Relaxed structures from a DFT study of interstitial Mo inside the layer in free-standing monolayer MoS2 (2H) under 2% biaxial tension

They can include metastable forms and reference structures, such as a clean host or a free molecule. Learned potentials proposed many of the starting structures, and made any amorphous part.

A slab (Mo37S72, charge -1, net moment 1 μB), relaxed in r2SCAN+rVV10:
109
Lattice="19.4144 0 0 -9.7072 16.8134 0 0 0 19" pbc="T T F"
S 0.002 2.139 7.842
S -7.757 15.713 7.795
S 7.731 15.697 7.781
S 3.264 1.879 7.983
S 6.492 1.874 7.962
S 9.705 1.872 7.963
S 12.92 1.872 7.962
S 16.151 1.874 7.985
S -1.643 4.728 7.963
S 1.641 4.729 7.964
S 4.863 4.683 7.965
S 8.092 4.678 7.963
S 11.319 4.678 7.963
S 14.548 4.68 7.966
S -3.24 7.488 7.958
S -0.003 7.489 7.96
S 3.234 7.488 7.958
S 6.471 7.476 7.964
S 9.705 7.477 7.964
S 12.938 7.476 7.964
S -4.835 10.257 7.958
S -1.614 10.269 7.958
S 1.605 10.269 7.958
S 4.827 10.255 7.958
S 8.083 10.272 7.967
S 11.325 10.273 7.967
S -6.409 13.016 7.962
S 6.4 13.01 7.964
S -3.206 13.056 7.956
S -0.004 13.062 7.957
S 3.197 13.054 7.956
S 9.703 13.086 7.992
S -4.761 15.867 7.965
S -1.594 15.867 7.955
S 1.586 15.866 7.955
S 4.751 15.863 7.966
Mo 9.688 16.729 8.396
Mo 4.877 2.812 9.499
Mo 8.097 2.811 9.499
Mo 11.314 2.81 9.499
Mo 14.536 2.808 9.499
Mo -1.661 2.886 9.501
Mo 1.663 2.885 9.501
Mo -3.25 5.638 9.5
Mo -0.002 5.64 9.5
Mo 3.247 5.64 9.5
Mo 6.478 5.612 9.5
Mo 9.706 5.611 9.499
Mo 12.934 5.611 9.499
Mo -4.851 8.405 9.5
Mo -1.62 8.414 9.5
Mo 1.613 8.414 9.5
Mo 4.845 8.405 9.5
Mo 8.087 8.408 9.5
Mo 11.323 8.408 9.5
Mo -6.44 11.177 9.5
Mo -3.22 11.196 9.499
Mo -0.004 11.201 9.499
Mo 3.211 11.194 9.499
Mo 6.432 11.172 9.5
Mo 9.703 11.209 9.501
Mo 7.99 13.949 9.5
Mo -7.999 13.95 9.499
Mo -4.8 13.983 9.499
Mo -1.603 13.998 9.498
Mo 1.595 13.997 9.498
Mo 4.79 13.979 9.499
Mo -6.358 16.802 9.498
Mo -3.18 16.808 9.498
Mo -0.004 16.809 9.498
Mo 3.173 16.807 9.498
Mo 6.353 16.792 9.499
Mo 9.688 16.722 10.601
S 3.264 1.878 11.016
S 6.492 1.873 11.035
S 9.705 1.872 11.034
S 12.919 1.872 11.035
S 16.15 1.873 11.014
S -1.643 4.728 11.038
S 1.641 4.729 11.037
S 4.864 4.682 11.034
S 8.093 4.678 11.035
S 11.319 4.677 11.035
S 14.548 4.679 11.033
S -3.24 7.488 11.041
S -0.003 7.49 11.04
S 3.234 7.488 11.042
S 6.471 7.476 11.035
S 9.705 7.477 11.036
S 12.938 7.475 11.035
S -4.834 10.258 11.041
S -1.613 10.27 11.041
S 1.605 10.27 11.041
S 4.826 10.256 11.041
S 8.082 10.272 11.034
S 11.325 10.273 11.033
S -6.409 13.017 11.037
S 6.399 13.011 11.036
S -3.206 13.057 11.041
S -0.005 13.063 11.04
S 3.196 13.055 11.042
S 9.703 13.088 11.009
S -4.76 15.867 11.032
S -1.594 15.867 11.041
S 1.585 15.866 11.041
S 4.749 15.864 11.032
S 0.001 2.137 11.157
S -7.754 15.716 11.204
S 7.728 15.7 11.219

A slab (Mo37S72, charge -1, net moment 1 μB), relaxed in HSE06:
109
Lattice="19.28 0 0 -9.64 16.697 0 0 0 19" pbc="T T F"
S 0.002 2.142 7.847
S -7.688 15.596 7.795
S 7.677 15.588 7.787
S 3.241 1.867 7.994
S 6.449 1.861 7.973
S 9.64 1.86 7.974
S 12.832 1.861 7.973
S 16.041 1.865 7.996
S 8.038 4.647 7.973
S 11.242 4.646 7.973
S 14.449 4.65 7.976
S -1.63 4.698 7.973
S 1.632 4.698 7.973
S 4.832 4.651 7.975
S -3.214 7.438 7.968
S 0 7.439 7.969
S 3.214 7.438 7.968
S 6.429 7.425 7.974
S 9.64 7.426 7.974
S 12.851 7.425 7.974
S -4.798 10.188 7.968
S -1.599 10.2 7.968
S 1.598 10.2 7.968
S 4.796 10.187 7.968
S 8.029 10.201 7.975
S 11.25 10.202 7.976
S -6.362 12.927 7.972
S 6.359 12.924 7.972
S -3.181 12.968 7.966
S -0.001 12.974 7.967
S 3.178 12.967 7.966
S 9.639 12.995 8.003
S -4.726 15.759 7.976
S -1.58 15.759 7.966
S 1.578 15.758 7.966
S 4.723 15.757 7.976
Mo 9.631 16.614 8.406
Mo 4.844 2.793 9.501
Mo 8.043 2.792 9.501
Mo 11.238 2.792 9.501
Mo 14.437 2.792 9.501
Mo -1.647 2.867 9.501
Mo 1.651 2.867 9.501
Mo -3.226 5.602 9.501
Mo 0 5.603 9.501
Mo 3.227 5.603 9.501
Mo 6.435 5.575 9.501
Mo 9.64 5.573 9.501
Mo 12.846 5.574 9.501
Mo -4.814 8.349 9.501
Mo 4.814 8.348 9.501
Mo -1.606 8.358 9.501
Mo 1.605 8.358 9.501
Mo 8.034 8.35 9.501
Mo 11.246 8.35 9.501
Mo -6.393 11.099 9.501
Mo -3.194 11.12 9.501
Mo -0.001 11.125 9.501
Mo 3.193 11.119 9.501
Mo 6.391 11.097 9.501
Mo 9.639 11.131 9.501
Mo -7.941 13.854 9.5
Mo -4.764 13.887 9.5
Mo -1.589 13.903 9.501
Mo 1.588 13.902 9.501
Mo 4.761 13.885 9.501
Mo 7.939 13.854 9.5
Mo -6.315 16.684 9.501
Mo -3.156 16.693 9.501
Mo -0.001 16.693 9.501
Mo 3.155 16.693 9.501
Mo 6.314 16.679 9.501
Mo 9.631 16.614 10.592
S 3.241 1.866 11.008
S 6.448 1.861 11.029
S 9.64 1.86 11.029
S 12.832 1.861 11.029
S 16.042 1.864 11.007
S 8.038 4.646 11.03
S 11.242 4.646 11.03
S 14.449 4.65 11.027
S -1.631 4.698 11.03
S 1.632 4.698 11.03
S 4.832 4.651 11.027
S -3.214 7.438 11.035
S 0 7.439 11.034
S 3.214 7.438 11.035
S 6.429 7.426 11.029
S 9.64 7.426 11.029
S 12.851 7.425 11.029
S -4.798 10.188 11.034
S -1.599 10.201 11.034
S 1.598 10.2 11.034
S 4.796 10.187 11.034
S 8.029 10.202 11.027
S 11.25 10.202 11.026
S -6.362 12.927 11.029
S 6.36 12.924 11.029
S -3.181 12.968 11.035
S -0.001 12.974 11.034
S 3.179 12.967 11.036
S 9.639 12.996 10.999
S -4.726 15.758 11.025
S -1.58 15.759 11.036
S 1.578 15.758 11.036
S 4.723 15.757 11.025
S 0.002 2.141 11.155
S -7.687 15.597 11.205
S 7.677 15.589 11.213

A slab (Mo37S72, charge -2, net moment 2 μB), relaxed in r2SCAN+rVV10:
109
Lattice="19.4144 0 0 -9.7072 16.8134 0 0 0 19" pbc="T T F"
S 0 2.137 7.848
S -7.754 15.712 7.798
S 7.734 15.7 7.788
S 3.264 1.878 7.983
S 6.49 1.874 7.966
S 9.704 1.872 7.967
S 12.92 1.873 7.966
S 16.148 1.875 7.984
S -1.644 4.729 7.964
S 1.64 4.729 7.965
S 4.863 4.68 7.969
S 8.092 4.678 7.966
S 11.317 4.678 7.966
S 14.547 4.679 7.969
S -3.242 7.488 7.962
S -0.003 7.488 7.963
S 3.235 7.488 7.962
S 6.471 7.475 7.968
S 9.705 7.476 7.967
S 12.937 7.475 7.967
S -4.836 10.256 7.962
S -1.613 10.27 7.962
S 1.605 10.27 7.962
S 4.828 10.254 7.962
S 8.084 10.272 7.97
S 11.324 10.273 7.97
S -6.41 13.016 7.965
S 6.4 13.011 7.965
S -3.207 13.057 7.961
S -0.004 13.062 7.962
S 3.198 13.056 7.96
S 9.703 13.083 7.991
S -4.761 15.866 7.968
S -1.593 15.868 7.96
S 1.585 15.868 7.96
S 4.751 15.864 7.968
Mo 9.693 16.726 8.398
Mo 4.874 2.81 9.5
Mo 8.096 2.811 9.501
Mo 11.314 2.81 9.5
Mo 14.537 2.807 9.5
Mo 1.668 2.886 9.5
Mo 17.746 2.886 9.499
Mo -3.25 5.636 9.5
Mo -0.003 5.639 9.5
Mo 3.245 5.637 9.5
Mo 6.477 5.611 9.501
Mo 9.705 5.611 9.501
Mo 12.933 5.61 9.5
Mo -4.853 8.404 9.501
Mo -1.62 8.413 9.5
Mo 1.613 8.413 9.501
Mo 4.846 8.404 9.501
Mo 8.087 8.407 9.501
Mo 11.321 8.408 9.501
Mo -6.442 11.178 9.501
Mo -3.222 11.196 9.501
Mo -0.004 11.201 9.501
Mo 3.213 11.195 9.501
Mo 6.434 11.175 9.501
Mo 9.703 11.211 9.501
Mo -8.004 13.943 9.501
Mo 7.995 13.942 9.5
Mo -4.801 13.983 9.501
Mo -1.605 13.999 9.501
Mo 1.596 13.999 9.5
Mo 4.792 13.98 9.5
Mo -6.356 16.805 9.5
Mo -3.183 16.808 9.5
Mo -0.004 16.811 9.5
Mo 3.175 16.807 9.5
Mo 6.35 16.798 9.5
Mo 9.693 16.725 10.602
S 3.263 1.878 11.016
S 6.49 1.874 11.034
S 9.705 1.872 11.034
S 12.92 1.873 11.034
S 16.148 1.875 11.015
S -1.644 4.728 11.035
S 1.639 4.729 11.035
S 4.863 4.68 11.032
S 8.092 4.678 11.035
S 11.317 4.677 11.035
S 14.547 4.678 11.031
S -3.242 7.487 11.039
S -0.003 7.488 11.038
S 3.235 7.487 11.04
S 6.471 7.475 11.034
S 9.705 7.475 11.035
S 12.938 7.475 11.034
S -4.836 10.256 11.04
S -1.613 10.27 11.039
S 1.605 10.269 11.039
S 4.828 10.255 11.04
S 8.084 10.272 11.032
S 11.324 10.273 11.032
S -6.41 13.016 11.036
S 6.4 13.012 11.035
S -3.207 13.057 11.04
S -0.004 13.062 11.039
S 3.198 13.056 11.041
S 9.703 13.084 11.011
S -4.761 15.866 11.032
S -1.593 15.869 11.041
S 1.585 15.868 11.04
S 4.751 15.864 11.031
S 0 2.137 11.152
S -7.753 15.712 11.203
S 7.733 15.701 11.212

A slab (Mo37S72, charge -2), relaxed in HSE06:
109
Lattice="19.28 0 0 -9.64 16.697 0 0 0 19" pbc="T T F"
S 0 2.204 7.819
S -7.729 15.591 7.82
S 7.729 15.591 7.821
S 3.245 1.871 7.996
S 6.445 1.86 7.976
S 9.64 1.854 7.976
S 12.836 1.859 7.976
S 16.036 1.87 7.996
S 4.835 4.647 7.975
S 8.04 4.639 7.975
S 11.24 4.639 7.975
S 14.445 4.647 7.976
S -1.636 4.713 7.978
S 1.636 4.713 7.978
S -3.22 7.442 7.971
S 0 7.447 7.97
S 3.221 7.442 7.971
S 6.428 7.418 7.975
S 9.64 7.411 7.975
S 12.852 7.418 7.975
S -4.803 10.184 7.972
S -1.599 10.206 7.973
S 1.6 10.206 7.973
S 4.803 10.184 7.972
S 8.031 10.183 7.976
S 11.25 10.183 7.976
S -6.374 12.92 7.979
S 6.374 12.92 7.98
S 9.64 12.948 7.996
S -3.189 12.97 7.97
S 0 12.976 7.973
S 3.189 12.97 7.971
S -4.738 15.753 7.979
S -1.582 15.761 7.972
S 1.583 15.761 7.973
S 4.739 15.753 7.98
Mo -9.64 16.695 8.429
Mo 4.842 2.793 9.499
Mo 8.042 2.786 9.5
Mo 11.238 2.786 9.5
Mo 14.439 2.793 9.5
Mo -1.659 2.873 9.5
Mo 1.659 2.873 9.5
Mo -3.234 5.603 9.499
Mo 0 5.617 9.499
Mo 3.234 5.603 9.499
Mo 6.436 5.568 9.499
Mo 9.64 5.563 9.5
Mo 12.844 5.568 9.5
Mo -4.82 8.346 9.499
Mo 4.82 8.346 9.5
Mo 8.034 8.336 9.5
Mo 11.246 8.336 9.5
Mo -1.605 8.36 9.499
Mo 1.605 8.36 9.499
Mo -6.403 11.091 9.5
Mo -3.2 11.123 9.5
Mo 0 11.129 9.5
Mo 3.2 11.123 9.5
Mo 6.403 11.091 9.5
Mo 9.64 11.104 9.5
Mo -7.979 13.82 9.5
Mo 7.98 13.82 9.5
Mo -4.773 13.885 9.5
Mo -1.595 13.903 9.5
Mo 1.595 13.903 9.501
Mo 4.773 13.885 9.501
Mo -6.32 16.694 9.5
Mo -3.169 16.693 9.5
Mo 0 16.695 9.5
Mo 3.169 16.693 9.501
Mo 6.321 16.694 9.501
Mo -9.64 16.695 10.571
S 3.245 1.871 11.004
S 6.444 1.86 11.024
S 9.64 1.855 11.024
S 12.836 1.86 11.024
S 16.036 1.871 11.004
S 4.835 4.648 11.023
S 8.04 4.639 11.024
S 11.24 4.64 11.025
S 14.446 4.648 11.023
S -1.635 4.713 11.02
S 1.636 4.713 11.02
S -3.22 7.442 11.027
S 0 7.447 11.029
S 3.22 7.442 11.027
S 6.428 7.417 11.024
S 9.64 7.411 11.025
S 12.852 7.418 11.024
S -4.803 10.183 11.028
S -1.599 10.205 11.027
S 1.599 10.205 11.027
S 4.803 10.183 11.028
S 8.031 10.182 11.024
S 11.25 10.182 11.024
S -6.374 12.92 11.021
S 6.374 12.92 11.022
S 9.64 12.948 11.004
S -3.189 12.97 11.03
S 0 12.975 11.028
S 3.189 12.97 11.03
S -4.738 15.753 11.021
S -1.583 15.761 11.029
S 1.583 15.761 11.029
S 4.739 15.753 11.022
S 0 2.205 11.179
S -7.729 15.591 11.18
S 7.73 15.591 11.181

A slab (Mo37S72, charge +2), relaxed in rev-vdW-DF2:
109
Lattice="19.4005 0 0 -9.7003 16.8013 0 0 0 19" pbc="T T F"
S 0 2.236 7.834
S -7.764 15.683 7.833
S 7.764 15.683 7.833
S 6.49 1.88 7.948
S 9.7 1.875 7.948
S 12.91 1.88 7.948
S 4.874 4.681 7.948
S 8.092 4.672 7.948
S 11.308 4.672 7.948
S 14.527 4.681 7.948
S -3.244 7.493 7.944
S 0 7.501 7.944
S 3.244 7.493 7.944
S 6.474 7.463 7.948
S 9.7 7.457 7.948
S 12.927 7.463 7.948
S -4.834 10.245 7.944
S 4.834 10.245 7.944
S 8.083 10.24 7.948
S 11.317 10.24 7.948
S -1.612 10.27 7.947
S 1.612 10.27 7.947
S -3.204 13.051 7.943
S 0 13.063 7.947
S 3.204 13.051 7.943
S -1.589 15.865 7.944
S 1.589 15.865 7.944
S 3.259 1.882 7.974
S 16.141 1.882 7.974
S -1.658 4.761 7.957
S 1.658 4.761 7.957
S -6.406 12.985 7.957
S 6.406 12.985 7.957
S 9.7 13.037 7.974
S -4.748 15.857 7.957
S 4.748 15.857 7.957
Mo 0 0 8.409
Mo 6.523 0.009 9.501
Mo 9.7 0.006 9.5
Mo 12.878 0.009 9.501
Mo 4.876 2.815 9.5
Mo 8.094 2.81 9.5
Mo 11.306 2.811 9.501
Mo 14.525 2.815 9.5
Mo -1.639 2.903 9.5
Mo 1.639 2.903 9.5
Mo 3.269 5.644 9.501
Mo 6.481 5.605 9.501
Mo 9.7 5.6 9.501
Mo 12.919 5.605 9.501
Mo 16.131 5.644 9.501
Mo 0 5.659 9.501
Mo -1.619 8.415 9.5
Mo 1.62 8.414 9.5
Mo 4.856 8.397 9.501
Mo 8.087 8.386 9.501
Mo 11.314 8.386 9.501
Mo 14.545 8.398 9.5
Mo 6.447 11.148 9.501
Mo 12.954 11.148 9.501
Mo -3.223 11.192 9.5
Mo 0 11.201 9.5
Mo 3.223 11.192 9.5
Mo 9.7 11.171 9.5
Mo -8.006 13.93 9.5
Mo 8.006 13.931 9.5
Mo -4.8 13.972 9.5
Mo -1.604 13.997 9.5
Mo 1.603 13.997 9.5
Mo 4.8 13.972 9.5
Mo -6.367 16.769 9.5
Mo 6.367 16.769 9.5
Mo 0 0 10.592
S 3.259 1.882 11.026
S 16.141 1.882 11.026
S -1.658 4.761 11.044
S 1.658 4.761 11.044
S -6.406 12.985 11.044
S 6.406 12.985 11.044
S 9.7 13.037 11.026
S -4.748 15.857 11.044
S 4.748 15.857 11.044
S 6.49 1.88 11.053
S 9.7 1.875 11.053
S 12.91 1.88 11.053
S 4.874 4.68 11.053
S 8.092 4.672 11.054
S 11.309 4.672 11.054
S 14.527 4.68 11.053
S -3.244 7.493 11.057
S 0 7.501 11.057
S 3.244 7.493 11.057
S 6.474 7.463 11.053
S 9.7 7.457 11.054
S 12.927 7.463 11.053
S -4.833 10.245 11.057
S 4.834 10.245 11.057
S 8.084 10.24 11.053
S 11.317 10.241 11.053
S -1.612 10.27 11.054
S 1.612 10.27 11.054
S -3.204 13.051 11.057
S 0 13.063 11.054
S 3.204 13.051 11.057
S -1.589 15.865 11.056
S 1.589 15.865 11.056
S 0 2.236 11.167
S -7.764 15.683 11.167
S 7.764 15.683 11.167

A slab (Mo37S72, charge +1, net moment 1 μB), relaxed in rev-vdW-DF2:
109
Lattice="19.4005 0 0 -9.7003 16.8013 0 0 0 19" pbc="T T F"
S 0 2.229 7.811
S -7.768 15.685 7.81
S 7.773 15.688 7.811
S -3.24 7.491 7.948
S 0.001 7.499 7.947
S 3.242 7.491 7.948
S -4.832 10.248 7.947
S 4.834 10.248 7.948
S -1.61 10.27 7.949
S 1.613 10.27 7.949
S -3.204 13.051 7.946
S 0.001 13.062 7.949
S 3.207 13.052 7.947
S -1.591 15.863 7.947
S 1.593 15.863 7.947
S 3.255 1.879 7.977
S 6.487 1.876 7.952
S 9.701 1.872 7.952
S 12.915 1.876 7.952
S 16.146 1.88 7.977
S 4.869 4.679 7.953
S 8.091 4.671 7.952
S 11.311 4.671 7.952
S 14.534 4.68 7.953
S -1.651 4.752 7.957
S 1.653 4.752 7.957
S 6.473 7.464 7.953
S 9.701 7.459 7.952
S 12.93 7.464 7.952
S 8.083 10.245 7.952
S 11.32 10.245 7.952
S -6.409 12.994 7.956
S 6.412 12.995 7.957
S 9.701 13.042 7.977
S -4.758 15.855 7.956
S 4.761 15.856 7.957
Mo 0.003 0 8.408
Mo 6.518 0.003 9.502
Mo 9.701 0.002 9.502
Mo 12.884 0.003 9.502
Mo 4.873 2.812 9.502
Mo 8.093 2.808 9.503
Mo 11.309 2.808 9.503
Mo 14.529 2.813 9.502
Mo -1.641 2.896 9.501
Mo 1.641 2.896 9.501
Mo 3.262 5.643 9.503
Mo 6.479 5.604 9.503
Mo 9.701 5.6 9.503
Mo 12.923 5.604 9.503
Mo 16.14 5.643 9.502
Mo 0.001 5.655 9.502
Mo -4.851 8.399 9.502
Mo -1.617 8.415 9.503
Mo 1.619 8.415 9.503
Mo 4.853 8.399 9.503
Mo 8.087 8.389 9.503
Mo 11.316 8.389 9.503
Mo -3.221 11.192 9.502
Mo 0.001 11.201 9.502
Mo 3.223 11.192 9.502
Mo 6.445 11.156 9.502
Mo 9.701 11.175 9.502
Mo 12.958 11.155 9.502
Mo -8.012 13.932 9.501
Mo 8.014 13.933 9.501
Mo -4.802 13.973 9.501
Mo -1.602 13.995 9.502
Mo 1.605 13.995 9.502
Mo 4.804 13.974 9.502
Mo -6.371 16.773 9.501
Mo 6.374 16.775 9.501
Mo 0.004 0 10.591
S 3.255 1.878 11.026
S 16.146 1.879 11.026
S -1.65 4.752 11.047
S 1.652 4.751 11.047
S -6.41 12.995 11.046
S 6.412 12.996 11.047
S 9.701 13.043 11.025
S -4.758 15.855 11.046
S 4.761 15.856 11.046
S 6.487 1.875 11.052
S 9.701 1.872 11.053
S 12.915 1.876 11.052
S 4.868 4.678 11.052
S 8.091 4.67 11.054
S 11.311 4.671 11.054
S 14.534 4.679 11.052
S -3.24 7.491 11.057
S 0.001 7.499 11.058
S 3.242 7.491 11.058
S 6.473 7.464 11.053
S 9.701 7.46 11.054
S 12.93 7.465 11.053
S -4.832 10.249 11.057
S 4.835 10.249 11.057
S 8.083 10.246 11.052
S 11.32 10.246 11.052
S -1.611 10.271 11.055
S 1.613 10.271 11.056
S -3.205 13.052 11.057
S 0.001 13.062 11.055
S 3.207 13.052 11.057
S -1.591 15.862 11.057
S 1.593 15.863 11.057
S 0 2.228 11.19
S -7.768 15.685 11.19
S 7.773 15.688 11.19

A slab (Mo37S72), relaxed in rev-vdW-DF2:
109
Lattice="19.4005 0 0 -9.7003 16.8013 0 0 0 19" pbc="T T F"
S 0.001 2.221 7.788
S -7.776 15.69 7.785
S 7.778 15.69 7.786
S -3.237 7.49 7.948
S 0.001 7.497 7.948
S 3.239 7.49 7.948
S -4.832 10.252 7.947
S -1.61 10.27 7.948
S 1.612 10.27 7.949
S 4.833 10.252 7.948
S -3.207 13.052 7.947
S 0.001 13.061 7.948
S 3.208 13.053 7.947
S -1.594 15.86 7.947
S 1.596 15.86 7.947
S 3.251 1.877 7.977
S 6.483 1.872 7.953
S 9.701 1.87 7.953
S 12.918 1.872 7.953
S 16.15 1.877 7.977
S -1.645 4.742 7.956
S 1.646 4.742 7.956
S 4.863 4.678 7.954
S 8.089 4.67 7.952
S 11.313 4.67 7.952
S 14.539 4.678 7.953
S 6.47 7.466 7.953
S 9.701 7.462 7.952
S 12.932 7.466 7.953
S 8.081 10.251 7.954
S 11.321 10.251 7.953
S -6.416 13.005 7.955
S 6.417 13.005 7.956
S 9.701 13.047 7.978
S -4.77 15.855 7.955
S 4.772 15.855 7.955
Mo 0.001 0 8.407
Mo 9.701 -0.002 9.501
Mo 4.869 2.811 9.501
Mo 8.091 2.805 9.501
Mo 11.31 2.805 9.501
Mo 14.533 2.811 9.5
Mo -1.643 2.888 9.501
Mo 1.644 2.888 9.501
Mo -3.253 5.641 9.501
Mo 3.254 5.641 9.502
Mo 6.476 5.604 9.501
Mo 9.701 5.6 9.501
Mo 12.926 5.604 9.501
Mo 0.001 5.651 9.501
Mo -4.848 8.401 9.501
Mo -1.616 8.415 9.501
Mo 1.618 8.416 9.501
Mo 4.85 8.401 9.501
Mo 8.085 8.392 9.501
Mo 11.317 8.392 9.501
Mo -6.441 11.163 9.501
Mo -3.22 11.193 9.501
Mo 0.001 11.201 9.501
Mo 3.221 11.193 9.501
Mo 6.442 11.163 9.501
Mo 9.701 11.18 9.501
Mo -8.02 13.934 9.501
Mo 8.022 13.934 9.501
Mo -4.806 13.976 9.5
Mo -1.603 13.994 9.501
Mo 1.604 13.994 9.501
Mo 4.807 13.976 9.501
Mo -6.377 16.781 9.5
Mo -3.187 16.798 9.5
Mo 3.189 16.798 9.501
Mo 6.378 16.781 9.5
Mo 0.002 -0.001 10.593
S 3.252 1.876 11.024
S 6.483 1.871 11.048
S 9.701 1.869 11.049
S 12.918 1.872 11.048
S 16.15 1.877 11.023
S -1.645 4.742 11.046
S 1.646 4.742 11.047
S 4.863 4.678 11.049
S 8.089 4.669 11.05
S 11.313 4.669 11.05
S 14.539 4.678 11.049
S 6.47 7.466 11.05
S 12.932 7.466 11.049
S 8.081 10.251 11.049
S 11.322 10.251 11.049
S -6.415 13.005 11.046
S 6.417 13.005 11.047
S 9.701 13.047 11.024
S -4.77 15.855 11.045
S 4.772 15.856 11.045
S -3.237 7.49 11.055
S 0.001 7.497 11.055
S 3.239 7.49 11.055
S 9.701 7.462 11.05
S -4.832 10.252 11.054
S -1.61 10.271 11.053
S 1.612 10.271 11.054
S 4.833 10.252 11.055
S -3.207 13.053 11.054
S 0 13.061 11.053
S 3.208 13.053 11.055
S -1.594 15.86 11.054
S 1.596 15.86 11.054
S 0 2.22 11.215
S -7.775 15.691 11.214
S 7.778 15.692 11.214

A slab (Mo37S72, charge -1, net moment 1 μB), relaxed in rev-vdW-DF2:
109
Lattice="19.4005 0 0 -9.7003 16.8013 0 0 0 19" pbc="T T F"
S 0.004 2.162 7.822
S -7.751 15.692 7.78
S 7.737 15.681 7.772
S -4.83 10.25 7.95
S -1.61 10.263 7.95
S -3.202 13.048 7.945
S 3.199 13.046 7.945
S -0.001 13.054 7.946
S -1.591 15.858 7.943
S 1.589 15.857 7.943
S 3.258 1.879 7.975
S 6.486 1.874 7.95
S 9.7 1.872 7.95
S 12.915 1.873 7.95
S 16.146 1.875 7.976
S -1.641 4.729 7.958
S 1.643 4.73 7.959
S 4.861 4.681 7.957
S 8.088 4.676 7.953
S 11.313 4.676 7.953
S 14.54 4.679 7.957
S -3.235 7.485 7.951
S 0 7.486 7.953
S 3.234 7.486 7.951
S 6.469 7.472 7.957
S 9.7 7.472 7.956
S 12.931 7.471 7.956
S 4.828 10.249 7.95
S 1.608 10.263 7.95
S 8.08 10.263 7.959
S 11.319 10.264 7.959
S -6.404 13.006 7.952
S 6.4 13.002 7.954
S 9.699 13.071 7.984
S -4.76 15.855 7.951
S 4.756 15.853 7.952
Mo 9.688 16.745 8.391
Mo 4.874 2.811 9.499
Mo 8.093 2.809 9.498
Mo 11.309 2.808 9.498
Mo 14.528 2.808 9.499
Mo -1.654 2.885 9.508
Mo 1.659 2.885 9.508
Mo -3.247 5.636 9.503
Mo 0 5.64 9.506
Mo 3.248 5.637 9.504
Mo 6.475 5.608 9.502
Mo 9.701 5.607 9.501
Mo 12.926 5.608 9.502
Mo -4.846 8.4 9.503
Mo -1.616 8.411 9.505
Mo 1.615 8.41 9.505
Mo 4.845 8.4 9.504
Mo 8.084 8.401 9.504
Mo 11.317 8.401 9.504
Mo -6.436 11.169 9.503
Mo -3.216 11.19 9.5
Mo -0.001 11.196 9.501
Mo 3.214 11.189 9.501
Mo 6.433 11.166 9.503
Mo 9.699 11.198 9.505
Mo -7.996 13.942 9.498
Mo 7.993 13.941 9.499
Mo -4.797 13.974 9.498
Mo -1.601 13.991 9.498
Mo 1.598 13.99 9.498
Mo 4.793 13.971 9.499
Mo -6.359 16.787 9.496
Mo -3.179 16.798 9.496
Mo -0.001 16.799 9.497
Mo 3.177 16.797 9.497
Mo 6.359 16.781 9.497
Mo 9.69 16.716 10.601
S 3.263 1.875 11.026
S 6.488 1.872 11.045
S 9.7 1.87 11.044
S 12.913 1.871 11.045
S 16.141 1.872 11.025
S 4.863 4.677 11.047
S 8.089 4.673 11.048
S 11.313 4.673 11.047
S 14.539 4.676 11.046
S 9.701 7.469 11.05
S 12.932 7.47 11.05
S 8.08 10.264 11.049
S 11.32 10.265 11.049
S -6.405 13.009 11.047
S 6.401 13.006 11.048
S 9.699 13.078 11.021
S -4.757 15.856 11.04
S 4.753 15.854 11.041
S -1.64 4.729 11.054
S 1.641 4.73 11.054
S -3.236 7.484 11.056
S -0.001 7.489 11.057
S 3.235 7.485 11.057
S 6.469 7.47 11.05
S -4.829 10.252 11.054
S -1.61 10.267 11.054
S 1.607 10.267 11.054
S 4.826 10.251 11.055
S 3.199 13.05 11.053
S -3.202 13.051 11.052
S -0.002 13.058 11.051
S -1.591 15.858 11.05
S 1.588 15.857 11.051
S 0.002 2.155 11.18
S -7.743 15.705 11.219
S 7.729 15.694 11.228
